Relaxed structures: amorphous B45C35H20 at 2.203 g/cm³

A learned potential made each cell by melting and quenching, and DFT then relaxed it at 0 K.

A cell of the glass, at a fixed density (B51C40H23), relaxed in r2SCAN+rVV10:
114
Lattice="9.2645 0 0 0 9.2645 0 0 0 9.2645" pbc="T T T"
B 5.294 5.669 0.037
B 5.539 0.605 0.125
H 8.688 1.824 0.102
C 0.345 5.55 0.092
B 1.942 5.151 0.205
B 6.408 4.39 0.381
C 5.604 8.29 0.534
H 2.567 2.585 0.642
C 2.851 7.888 0.685
C 2.874 1.556 0.818
H 9.047 5.984 0.913
C 4.432 1.544 1.03
B 4.314 7.488 0.992
C 8.348 8.408 1.09
C 4.387 5.952 1.369
C 2.96 5.388 1.455
B 2.088 6.677 1.473
B 6.858 8.339 1.452
B 0.317 0.049 1.578
C 5.948 3.873 1.77
B 1.908 8.538 1.782
B 1.896 1.017 1.918
B 4.706 2.874 1.85
H 7.074 1.547 2.099
H 9.031 2.168 2.238
H 0.451 4.814 2.17
B 5.546 5.311 2.222
B 4.883 0.9 2.34
H 6.786 3.451 2.329
B 2.581 4.198 2.343
C 0.392 1.303 2.377
B 8.946 7.77 2.441
C 1.053 7.175 2.49
H 8.328 5.507 2.617
H 4.28 8.249 2.574
C 1.103 4.162 2.719
C 6.359 1.135 2.808
C 3.632 3.232 2.999
C 2.538 0.038 3.109
B 6.707 7.49 3.181
C 4.06 9.18 3.207
C 6.417 5.992 3.372
B 6.693 9.016 3.362
H 6.269 1.842 3.629
H 4.238 3.96 3.552
C 7.797 5.313 3.551
C 8.141 8.227 3.74
B 1.142 1.081 3.762
C 0.564 3.58 3.814
C 1.529 7.07 3.893
H 2.511 6.574 3.975
B 8.333 3.971 4.108
B 5.048 8.403 4.147
B 2.965 2.486 4.236
H 8.363 5.929 4.269
B 1.727 8.619 4.341
H 0.818 6.457 4.437
C 1.403 2.567 4.55
B 5.369 5.992 4.605
B 9.169 9.184 4.621
H 7.739 2.052 4.789
C 7.412 3.073 5.044
B 5.878 3.304 5.215
C 4.735 7.355 5.234
C 5.076 4.615 5.295
B 8.108 7.987 5.297
C 3.772 1.801 5.378
H 3.998 4.456 5.47
H 5.834 1.089 5.597
C 5.216 2.033 5.746
C 2.325 8.683 5.792
H 0.885 6.252 5.881
C 1.174 2.691 6.029
B 3.334 0.534 6.129
B 3.374 7.537 6.082
B 8.76 0.044 6.232
C 7.366 7.01 6.19
B 5.835 6.916 6.346
C 7.918 3.371 6.361
H 1.887 2.101 6.59
B 5.529 5.165 6.689
C 0.611 5.658 6.741
B 1.077 8.634 6.666
B 9.135 2.614 6.83
B 1.192 4.13 6.844
B 4.01 2.182 6.95
B 8.198 5.929 6.96
B 5.53 1.194 7.245
B 7.483 4.437 7.329
C 4.218 0.511 7.38
H 6.124 4.236 7.369
B 2.138 5.577 7.437
C 3.219 6.714 7.423
B 4.743 6.244 7.745
B 7.746 9.183 7.701
B 0.194 0.282 7.828
B 7.493 7.351 7.875
C 3.806 3.361 8.004
B 0.147 6.564 8.095
C 0.944 8.019 8.092
B 2.333 4.046 8.17
B 4.772 4.564 8.173
C 6.696 1.087 8.28
H 3.874 9.262 8.268
B 0.21 1.879 8.372
C 0.81 3.361 8.418
B 2.392 7.628 8.543
B 7.674 2.278 8.556
B 6.103 7.119 8.775
B 8.74 8.303 8.83
H 4.01 2.838 8.929
C 7.676 3.837 8.896
C 9.069 4.25 8.969
H 2.602 1.067 9.148

A cell of the glass, at a fixed density (B53C41H23), relaxed in r2SCAN+rVV10:
117
Lattice="9.3619 0 0 0 9.3619 0 0 0 9.3619" pbc="T T T"
C 1.617 1.213 0.111
C 4.915 5.148 0.063
C 8.648 5.87 0.28
H 1.044 2.127 0.356
C 4.155 8.145 0.427
H 7.611 5.622 0.532
H 7.749 9.081 0.533
B 4.709 1.765 0.599
C 2.416 4.568 0.638
B 4.222 6.563 0.569
C 8.659 0.105 0.987
C 7.577 2.397 1.024
H 5.298 4.676 0.982
B 2.712 6.05 1.171
B 1.395 7.118 1.291
C 8.596 1.484 1.439
B 6.267 1.556 1.369
H 7.646 3.357 1.548
H 2.434 3.835 1.469
C 0.039 6.311 1.503
H 6.745 7.599 1.51
B 2.175 0.835 1.557
B 3.602 8.944 1.72
B 1.781 8.561 1.908
B 3.715 1.304 1.97
B 4.984 2.575 2.048
H 0.337 5.337 1.963
H 6.879 5.942 2.083
B 9.202 8.591 2.241
B 3.973 6.296 2.372
C 7.057 6.992 2.368
C 0.155 1.778 2.466
C 6.192 0.678 2.632
H 0.482 2.801 2.586
C 8.595 7.148 2.575
B 2.412 7.13 2.791
B 1.022 0.465 2.95
B 4.757 0.163 2.977
C 4.677 3.597 3.106
B 4.191 7.732 3.131
B 3.769 4.86 3.184
B 3.733 2.36 3.317
C 7.221 0.405 3.508
B 5.918 7.025 3.523
B 8.675 1.056 3.627
H 8.022 4.326 3.617
B 9.35 6.217 3.622
H 1.364 3.97 3.739
C 1.545 6.478 3.946
H 2.701 9.045 4.145
H 4.689 0.353 4.258
C 1.959 0.489 4.253
C 8.748 4.829 4.268
B 2.563 5.318 4.301
B 5.423 4.387 4.361
B 6.778 8.593 4.371
C 5.964 5.82 4.502
B 5.041 8.359 4.5
B 2.854 1.722 4.555
C 0.618 3.999 4.56
H 9.288 8.772 4.644
H 0.426 2.912 4.714
H 1.434 0.19 5.146
B 8.832 1.677 5.212
B 1.115 7.209 5.314
B 7.703 7.66 5.338
C 9.158 7.982 5.385
C 8.218 5.029 5.735
C 5.055 3.968 5.841
C 1.157 4.652 5.799
B 7.021 6.072 5.81
C 2.606 4.822 5.899
B 5.254 5.54 5.884
C 3.066 2.164 6.001
B 3.585 3.621 5.958
B 7.427 2.114 6.055
H 2.703 8.328 6.133
C 4.973 8.396 6.129
C 0.159 5.359 6.38
B 3.072 6.179 6.429
C 2.164 7.415 6.424
C 0.469 1.712 6.508
B 6.054 3.106 6.622
B 7.682 3.771 6.582
B 4.826 0.476 6.667
C 6.03 1.502 6.826
B 4.536 6.825 6.791
B 7.037 7.5 6.872
B 8.455 8.432 6.899
B 1.869 2.025 6.958
B 0.02 0.416 7.087
B 7.578 0.837 7.209
B 3.481 1.223 7.207
B 8.604 2.364 7.307
H 0.26 5.956 7.268
B 6.052 6.21 7.351
B 5.515 7.94 7.584
H 3.718 6.425 7.675
B 1.74 7.821 7.876
C 0.431 8.623 7.999
C 6.766 3.92 8.055
H 3.29 4.642 8.073
B 8.376 3.739 8.191
C 6.553 1.288 8.286
C 2.516 1.725 8.34
C 5.983 5.073 8.388
H 1.403 3.429 8.534
B 7.313 2.545 8.838
H 8.565 6.684 8.908
C 5.117 8.756 8.937
B 3.717 2.674 8.984
C 3.648 4.247 9.022
C 9.277 4.67 9.041
C 1.183 4.246 9.203
B 0.455 0.127 9.267
C 5.674 0.664 9.26
B 2.603 7.459 9.347

A cell of the glass, at a fixed density (B51C40H23), relaxed in r2SCAN+rVV10:
114
Lattice="9.2645 0 0 0 9.2645 0 0 0 9.2645" pbc="T T T"
H 2.755 7.885 0.033
C 4.501 2.008 0.331
B 1.137 4.233 0.263
H 8.806 5.646 0.406
H 0.966 0.269 0.685
B 3.017 4.457 0.684
C 8.183 3.228 0.759
C 1.993 5.705 0.798
H 7.814 7.763 0.831
B 7.127 2.048 1.043
C 6.081 4.702 1.133
B 0.393 5.975 1.196
C 5.577 7.362 1.163
C 0.362 3.415 1.386
C 7.309 4.147 1.491
B 6.706 8.354 1.452
B 1.613 0.705 1.587
B 4.391 2.337 1.849
B 2.747 6.69 1.9
C 3.636 3.87 1.975
B 5.78 6.016 1.982
B 0.242 7.501 1.996
B 1.242 2.252 2.112
B 4.351 7.311 2.197
B 5.178 3.828 2.329
C 6.997 1.455 2.497
B 2.85 2.732 2.532
C 0.181 4.427 2.52
C 1.767 7.611 2.649
C 2.211 9.052 2.717
C 7.137 9.158 2.712
H 7.704 6.044 2.798
B 8.932 6.036 2.831
B 8.699 8.79 2.783
B 7.938 4.496 2.866
B 5.61 2.11 3.002
H 7.81 1.907 3.081
H 2.167 5.247 3.196
B 1.015 0.895 3.251
B 3.591 0.028 3.368
B 3.863 1.671 3.432
C 5.5 5.795 3.472
C 4.608 8.16 3.559
B 0.474 7.517 3.666
B 1.868 2.426 3.837
C 5.653 4.338 3.791
B 1.044 4.673 3.785
B 6.166 8.619 3.929
B 1.958 6.316 3.972
C 7.191 4.29 4.212
H 6.965 7.521 4.206
C 0.359 6.079 4.297
B 4.483 6.707 4.297
B 0.221 9.147 4.296
C 5.027 2.226 4.522
H 7.466 3.338 4.665
B 6.322 6.548 4.663
H 7.428 1.763 4.832
C 1.607 3.627 4.886
C 5.013 3.583 4.875
B 1.213 1.088 4.995
C 3.095 6.074 5.002
C 7.368 5.44 5.226
C 6.334 0.044 5.401
B 5.071 0.93 5.357
C 8.796 5.914 5.517
C 7.493 1.015 5.61
B 2.438 4.759 5.673
B 8.993 0.575 5.842
B 0.933 2.564 5.887
B 3.666 7.151 5.911
C 5.321 6.882 5.962
H 8.731 6.863 6.05
B 2.405 0.799 6.15
H 9.255 5.197 6.2
C 3.941 0.536 6.266
B 4.736 4.202 6.274
B 5.924 8.246 6.482
H 7.312 1.568 6.562
C 6.879 5.074 6.613
B 3.098 8.474 6.732
H 7.04 3.998 6.786
C 5.417 5.554 6.775
B 3.591 1.779 7.188
C 2.058 4.98 7.202
B 0.246 8.994 7.191
C 4.231 3.204 7.361
H 7.477 5.566 7.395
C 1.729 9.179 7.409
C 0.837 2.657 7.464
H 1.88 6.029 7.458
H 8.016 7.46 7.598
B 4.279 9.191 7.748
B 1.951 1.508 7.768
H 9.126 2.378 7.867
C 1.302 3.969 8.037
C 5.7 8.521 8.016
B 2.974 4.115 8.111
C 8.726 8.077 8.168
C 5.181 5.795 8.255
B 5.633 3.111 8.361
H 4.085 5.997 8.352
B 2.849 8.722 8.476
H 0.146 7.392 8.678
B 6.451 0.384 8.801
B 3.421 1.137 8.834
H 8.13 3.433 8.948
B 5.499 7.187 8.873
C 5.528 4.519 9.043
B 4.188 3.558 9.065
H 2.088 6.284 9.143
H 2.236 1.515 9.173
C 6.065 1.815 9.165
B 7.727 8.639 9.206

A cell of the glass, at a fixed density (B53C41H23), relaxed in r2SCAN+rVV10:
117
Lattice="9.3619 0 0 0 9.3619 0 0 0 9.3619" pbc="T T T"
B 4.137 0.142 0.037
C 6.726 9.236 0.345
B 0.263 5.936 0.397
B 5.095 7.175 0.477
B 2.888 4.999 0.616
H 5.3 2.819 0.682
B 1.274 7.283 0.736
C 5.414 8.756 0.707
H 3.621 4.079 0.751
C 0.549 8.691 0.893
C 3.037 0.33 1.123
B 1.513 0.543 1.116
C 0.948 1.997 1.061
C 8.104 5.659 1.13
H 1.721 2.728 1.245
H 3.424 1.378 1.262
B 8.256 8.52 1.293
B 1.421 5.317 1.486
B 2.663 6.556 1.546
H 0.072 2.188 1.687
H 6.097 3.847 1.671
B 4.427 6.299 1.73
C 8.312 6.968 1.746
H 5.256 1.019 2.042
C 5.215 9.282 2.139
H 7.52 1.153 2.171
B 8.581 4.453 2.271
C 7.703 0.133 2.524
B 3.668 8.964 2.488
C 0.719 4.425 2.599
C 6.15 4.084 2.737
C 3.526 7.325 2.687
B 5.018 5.135 2.765
H 2.305 2.895 2.883
C 6.347 8.953 3.043
C 8.947 6.908 3.117
H 6.421 7.86 3.135
H 0.292 0.825 3.183
H 4.373 2.761 3.155
C 7.495 3.762 3.175
C 8.808 0.213 3.536
C 1.71 3.579 3.475
C 4.95 3.614 3.515
B 0.459 5.678 3.502
H 2.852 6.994 3.514
H 2.73 1.259 3.706
B 4.555 6.519 3.73
H 8.07 6.663 3.756
B 0.101 8.224 3.827
C 3.232 0.307 3.894
C 7.678 2.851 4.188
B 2.417 4.766 4.198
B 4.063 4.834 4.211
B 5.852 0.221 4.379
C 1.098 2.956 4.747
C 4.433 0.454 4.794
B 9.041 2.431 4.788
B 2.42 8.732 4.753
C 1.226 5.552 4.854
H 7.347 7.624 4.905
B 8.398 0.579 4.978
B 6.623 2.076 5.047
C 1.052 8.224 5.026
B 5.141 3.803 5.108
C 5.101 6.924 5.116
C 6.93 0.515 5.428
B 6.662 6.787 5.372
H 4.261 1.184 5.581
B 0.677 4.193 5.563
H 3.182 8.069 5.642
B 1.056 6.813 5.69
B 4.522 8.344 5.697
B 4.758 5.433 5.813
H 2.098 0.995 5.932
B 0.94 0.2 6.146
C 9.172 1.399 6.068
B 1.343 2.022 6.172
B 5.731 2.848 6.297
C 7.284 5.723 6.302
B 6.183 4.585 6.383
B 6.8 1.548 6.684
H 2.983 3.977 6.732
B 8.744 5.569 6.756
B 6.497 9.066 6.81
C 9.281 4.186 6.92
C 0.41 6.658 7.06
C 8.249 1.793 7.223
B 9.198 8.018 7.234
C 4.963 8.66 7.211
H 3.417 0.882 7.439
B 3.456 4.825 7.394
C 7.681 8.178 7.376
B 5.043 5.222 7.53
B 7.018 6.786 7.465
C 1.02 8.989 7.569
C 1.543 2.441 7.739
H 1.939 8.422 7.734
B 5.499 1.754 7.813
B 8.354 3.294 7.775
B 5.664 3.639 7.787
C 4.351 0.588 7.914
H 2.558 2.492 8.134
C 0.727 3.645 8.118
B 4.868 7.415 8.182
C 2.589 5.562 8.443
B 1.139 6.295 8.356
C 5.951 6.278 8.538
C 8.503 1.164 8.567
C 7.129 3.856 8.708
B 7.788 9.006 8.685
B 0.28 0.027 8.812
B 0.514 2.053 8.919
B 1.267 4.748 9.095
B 7.069 1.249 9.229
B 6.141 2.72 9.198
B 7.063 5.291 9.327
B 3.246 6.723 9.309

A cell of the glass, at a fixed density (B51C40H23), relaxed in r2SCAN+rVV10:
114
Lattice="9.2645 0 0 0 9.2645 0 0 0 9.2645" pbc="T T T"
B 4.748 6.641 0.052
H 0.031 2.943 0.233
H 5.734 4.526 0.185
B 2.179 6.851 0.397
B 1.701 8.556 0.493
B 8.043 0.487 0.745
C 2.504 1.95 0.657
H 0.424 4.917 0.791
B 0.669 6.058 1.019
C 0.047 8.727 0.981
B 3.904 2.755 1.136
C 4.718 7.655 1.238
B 5.589 9.138 1.204
B 5.202 1.706 1.293
B 8.819 7.293 1.717
B 3.235 7.679 1.686
C 8.054 1.633 1.794
B 6.036 7.472 1.845
B 6.67 2.437 1.89
B 1.947 1.521 2.02
B 0.97 0.05 2.098
H 1.855 4.164 2.144
B 2.258 6.197 2.121
H 8.409 4.496 2.176
B 0.194 1.806 2.413
C 3.884 3.807 2.369
C 6.43 3.825 2.496
C 7.386 7.258 2.482
C 5.191 4.385 2.581
C 2.68 4.714 2.589
C 0.704 6.562 2.6
C 5.862 0.328 2.718
B 3.882 2.261 2.723
B 2.446 9.104 2.844
C 7.628 4.589 2.931
H 5.09 5.417 2.895
B 7.26 1.008 3.069
C 2.956 7.618 3.22
C 2.849 1.376 3.347
H 0.32 5.823 3.296
H 0.723 3.793 3.367
B 7.205 5.997 3.394
B 7.114 8.535 3.449
H 0.274 0.484 3.533
B 1.416 7.717 3.486
C 0.735 2.733 3.582
H 2.461 4.735 3.666
H 8.006 4.054 3.828
H 3.79 7.516 3.909
B 5.437 9.095 4.026
C 1.997 2.219 4.36
H 5.418 6.529 4.358
C 7.493 1.805 4.5
C 0.162 0.229 4.648
B 7.909 0.318 4.559
H 6.097 3.37 4.605
B 8.881 2.454 4.66
C 6.353 6.055 4.692
C 0.728 8.126 4.841
H 6.083 5.037 4.98
H 8.916 5.689 5.047
H 9.186 7.429 5.075
B 6.636 8.489 5.137
C 6.442 2.52 5.216
H 4.047 5.809 5.177
B 1.125 1.3 5.417
B 2.741 3.196 5.367
B 5.147 0.119 5.655
B 5.131 1.81 5.654
H 3.996 8.726 5.823
C 2.425 4.685 5.998
B 6.788 6.88 5.995
C 1.673 8.266 5.974
C 0.175 2.49 6.148
C 9.05 5.423 6.106
C 4.071 2.823 6.163
B 8.599 3.872 6.19
C 3.792 5.414 6.161
C 1.899 0.294 6.324
C 1.288 5.625 6.446
B 7.02 3.26 6.574
B 4.731 4.207 6.574
B 2.133 6.97 6.601
B 6.218 8.416 6.705
C 8.064 6.32 6.952
B 4.436 8.454 7.07
C 3.612 6.67 7.167
H 9.13 8.224 7.244
C 6.079 4.24 7.336
B 5.462 7.077 7.31
H 7.242 2.057 7.357
B 8.479 2.354 7.355
B 0.89 3.301 7.377
C 1.759 4.552 7.402
B 2.634 0.858 7.495
B 6.769 5.636 7.548
B 3.802 2.16 7.582
C 8.575 7.514 7.874
C 3.988 0.347 8.128
B 7.201 8.363 8.111
B 1.788 1.941 8.523
C 0.225 2.511 8.525
B 2.78 4.74 8.53
C 6.074 6.48 8.644
C 3.368 6.187 8.678
C 5.993 3.713 8.779
B 5.306 0.827 9.038
B 4.935 2.593 9.022
B 3.198 3.145 8.973
B 2.607 0.509 9.142
H 6.998 3.407 9.109
C 6.757 0.089 9.224
H 6.855 7.042 9.166
B 0.189 7.376 9.263

A cell of the glass, at a fixed density (B51C39H23), relaxed in r2SCAN+rVV10:
113
Lattice="9.2292 0 0 0 9.2292 0 0 0 9.2292" pbc="T T T"
H 1.596 7.655 0.023
H 0.467 1.159 0.497
B 8.105 4.337 0.622
C 4.987 7.155 0.626
B 0.784 2.258 0.75
B 3.417 1.71 0.766
H 2.28 5.595 0.808
H 3.976 7.534 0.773
C 7.231 1.241 0.917
C 2.235 2.708 0.975
H 5.091 6.117 0.964
C 7.574 7.16 1.001
B 6.231 7.97 1.081
C 9.02 3.288 1.313
C 6.411 0.246 1.398
H 8.267 7.878 1.424
B 5.541 3.037 1.511
C 7.887 5.701 1.5
B 7.748 2.485 1.713
C 4.512 1.894 1.941
B 2.025 3.791 2.03
H 0.243 7.668 1.986
H 2.137 8.35 2.01
B 0.095 5.638 2.247
C 0.568 4.179 2.339
B 5.367 0.715 2.437
H 2.676 1.2 2.636
C 3.199 4.317 2.75
B 7.119 4.909 2.657
H 3.528 5.347 2.722
C 0.667 7 2.742
B 4.295 3.185 2.794
C 2.037 7.545 2.751
H 0.267 1.133 2.85
C 7.171 3.31 2.914
B 5.764 3.843 3.11
H 5.173 6.344 3.122
H 6.11 8.243 3.575
B 0.929 0.616 3.719
C 2.449 0.929 3.664
B 5.751 5.467 3.683
C 3.013 7.527 3.686
C 5.634 9.204 3.794
B 0.144 4.061 3.876
B 9.081 7.553 4.03
H 6.459 0.662 4.09
B 8.131 2.933 4.104
B 3.419 8.983 4.089
B 3.132 3.635 4.185
B 4.892 3.465 4.538
C 2.367 2.232 4.552
C 0.169 8.923 4.714
B 6.923 5.737 4.844
C 8.089 6.76 4.826
B 0.943 2.861 4.9
B 3.17 6.548 4.886
B 8.656 5.245 4.955
C 4.708 9.072 4.999
C 2.457 5.105 5.101
C 8.139 1.898 5.227
B 8.07 0.361 5.35
B 1.027 4.611 5.3
B 5.104 5.883 5.385
B 3.825 4.603 5.463
B 3.003 1.433 5.751
C 5.526 2.774 5.766
H 3.073 7.262 5.932
B 4.482 7.627 5.859
C 7.531 4.494 6.004
B 4.655 1.455 6.096
C 0.061 2.102 6.093
B 7.459 7.374 6.089
B 0.979 8.613 6.055
B 6.996 2.962 6.275
C 7.105 8.884 6.391
B 5.529 9.162 6.399
C 2.172 0.349 6.523
B 6.325 5.455 6.54
B 0.746 3.422 6.62
B 9.039 4.902 6.58
B 4.963 4.304 6.69
H 2.092 5.754 7.043
B 0.724 1.067 7.075
B 8.717 6.573 7.23
C 0.599 7.732 7.333
C 4.585 8.117 7.361
B 6.987 6.622 7.549
C 1.754 2.871 7.643
B 7.65 5.069 7.612
B 2.409 1.509 7.684
B 4.712 0.628 7.832
B 2.973 8.737 7.803
H 8.461 2.505 7.934
C 7.365 2.628 7.856
C 7.673 9.093 7.891
C 9.194 9.111 7.861
C 2.393 6.132 8.015
H 3.477 6.122 7.998
H 3.977 3.18 8.247
C 4.676 4.017 8.241
C 1.89 7.547 8.196
B 5.44 7.338 8.352
H 5.704 0.812 8.517
B 7.207 1.225 8.569
C 7.29 4.002 8.635
C 3.401 0.899 8.683
B 7.405 7.704 8.731
H 4.159 4.821 8.767
H 0.329 9.128 8.889
B 2.009 3.634 8.951
C 1.865 5.213 9.094
B 5.871 3.731 9.199
H 0.784 5.417 9.162
